Relaxed structures: Pnnm In4Se3(010) on Fd-3m Ge(100)

1 cell of In4Se3(010) on 3 of Ge(100), with [001] along [011]; the film is strained by −2.1% and −3.0% in the plane and +3.1% along its normal. The learned potential PET-MAD placed the film on the substrate, for up to three pairs of terminations. DFT then relaxed up to 6 Å on each side of the interface, with the rest of the substrate held and the rest of the film rigid, and the same atoms of each slab alone.

The interface (48 Ge, 6 H, 24 In and 18 Se atoms), relaxed in r2SCAN+rVV10:
96
Lattice="4.0008 0 0 0 12.0024 0 0 0 64" pbc="T T F"
H 1.194 2.016 7.167
H 2.812 2.007 7.172
H 1.194 6.016 7.167
H 2.812 6.008 7.172
H 1.194 10.017 7.167
H 2.812 10.009 7.172
Ge 0.005 2.009 8.112
Ge 0.005 6.01 8.112
Ge 0.005 10.011 8.112
Ge 0.003 0.008 9.489
Ge 0.003 4.009 9.489
Ge 0.003 8.01 9.489
Ge 2.004 0.005 10.898
Ge 2.004 4.005 10.898
Ge 2.004 8.006 10.898
Ge 2.001 2.004 12.319
Ge 2.001 6.005 12.319
Ge 2.001 10.006 12.319
Ge 0 2 13.736
Ge 0 6.001 13.736
Ge 0 10.002 13.736
Ge 0 0 15.15
Ge 0 4.001 15.15
Ge 0 8.002 15.15
Ge 2 0 16.565
Ge 2 4.001 16.565
Ge 2 8.002 16.565
Ge 2 2 17.979
Ge 2 6.001 17.979
Ge 2 10.002 17.979
Ge 0 2 19.394
Ge 0 6.001 19.394
Ge 0 10.002 19.394
Ge 0 0 20.808
Ge 0 4.001 20.808
Ge 0 8.002 20.808
Ge 2 0 22.223
Ge 2 4.001 22.223
Ge 2 8.002 22.223
Ge 2 2 23.637
Ge 2 6.001 23.637
Ge 2 10.002 23.637
Ge 4 5.92 25.044
Ge 4 10.037 25.05
Ge 4 2.03 25.085
Ge 3.993 7.974 26.349
Ge 0.003 0.016 26.515
Ge 3.994 3.994 26.593
Ge 1.991 7.839 27.743
Ge 2.003 0.284 27.969
Ge 1.992 3.835 28.06
Ge 2.026 9.99 28.883
Ge 2.017 5.98 29.335
Ge 2.002 2.009 29.769
Se 0.008 9.638 30.449
In 0.014 6.789 30.693
In 2.271 9.782 32.854
Se 3.737 7.213 33.356
In 0.07 10.77 34.932
In 1.746 6.872 35.178
Se 3.872 3.363 35.369
Se 1.993 9.329 36.231
In 3.936 1.046 36.56
In 1.87 4.554 36.725
Se 1.937 0.879 38.326
In 3.941 9.805 38.634
Se 3.941 6.929 38.737
In 1.939 3.416 39.257
In 1.941 6.85 40.459
Se 3.939 3.338 40.978
In 3.941 0.452 41.076
Se 1.935 9.387 41.399
In 1.944 5.389 42.812
In 3.935 9.217 43.178
Se 1.939 0.777 43.513
Se 3.942 6.781 44.164
In 1.943 3.208 44.507
In 3.94 11.403 44.87
Se 3.944 3.378 46.286
In 1.939 6.454 46.596
Se 1.939 9.33 46.71
In 3.941 0.843 47.229
In 3.939 9.406 48.431
Se 1.941 0.921 48.948
In 1.938 3.807 49.039
Se 3.946 6.872 49.365
In 3.945 10.629 50.905
In 1.943 7.073 51.143
Se 3.942 3.445 51.489
Se 1.945 9.429 52.247
In 3.942 0.96 52.386
In 1.943 4.807 52.753
Se 1.941 0.925 54.226
In 1.936 3.518 55.207
In 3.941 0.406 56.568
Se 3.938 3.282 56.874

The strained slab of Pnnm In4Se3(010) alone (24 In and 18 Se atoms), relaxed in r2SCAN+rVV10:
42
Lattice="4.0008 0 0 0 12.0024 0 0 0 40.32" pbc="T T F"
Se 1.933 9.241 7.134
In 1.933 6.389 7.455
In 3.933 9.44 8.797
Se 3.933 6.84 9.75
In 3.933 10.743 11.239
In 1.933 6.874 11.604
Se 3.936 3.329 11.73
Se 1.933 9.358 12.487
In 3.934 0.996 12.874
In 1.935 4.533 13.083
Se 1.933 0.807 14.646
In 3.937 9.734 14.953
Se 3.938 6.858 15.056
In 1.935 3.345 15.576
In 1.938 6.779 16.778
Se 3.936 3.267 17.297
In 3.937 0.381 17.396
Se 1.931 9.316 17.718
In 1.94 5.318 19.131
In 3.931 9.146 19.497
Se 1.935 0.706 19.832
Se 3.939 6.71 20.483
In 1.939 3.137 20.826
In 3.936 11.332 21.189
Se 3.941 3.307 22.605
In 1.935 6.382 22.916
Se 1.936 9.259 23.029
In 3.938 0.772 23.548
In 3.936 9.335 24.75
Se 1.938 0.85 25.267
In 1.935 3.736 25.358
Se 3.942 6.801 25.685
In 3.941 10.558 27.224
In 1.94 7.002 27.462
Se 3.939 3.374 27.808
Se 1.941 9.358 28.567
In 3.938 0.889 28.705
In 1.939 4.736 29.072
Se 1.937 0.854 30.545
In 1.932 3.447 31.527
In 3.937 0.335 32.887
Se 3.934 3.211 33.193
